Relaxed crystal structures

NaY3Zr2C4 (R-3m), relaxed in r2SCAN:
{"group": "R-3m", "cell": {"a": 3.481, "c": 54.324}, "sites": [["Y", "3a", 0, 0, 0], ["Na", "3b", 0, 0, 0.5], ["C", "6c", 0, 0, 0.6959], ["Zr", "6c", 0, 0, 0.3841], ["C", "6c", 0, 0, 0.0787], ["Y", "6c", 0, 0, 0.7674]]}

LiYB2C6 (P-6m2), relaxed in r2SCAN:
{"group": "P-6m2", "cell": {"a": 5.264, "c": 4.138}, "sites": [["Y", "1a", 0, 0, 0], ["Li", "1c", "1/3", "2/3", 0], ["B", "1d", "1/3", "2/3", 0.5], ["B", "1f", "2/3", "1/3", 0.5], ["C", "3k", 0.1633, 0.8367, 0.5], ["C", "3k", 0.8364, 0.1636, 0.5]]}

NaYB2C6 (P-6m2), relaxed in r2SCAN:
{"group": "P-6m2", "cell": {"a": 5.258, "c": 4.396}, "sites": [["Y", "1a", 0, 0, 0], ["Na", "1c", "1/3", "2/3", 0], ["B", "1d", "1/3", "2/3", 0.5], ["B", "1f", "2/3", "1/3", 0.5], ["C", "3k", 0.1623, 0.8377, 0.5], ["C", "3k", 0.8374, 0.1626, 0.5]]}
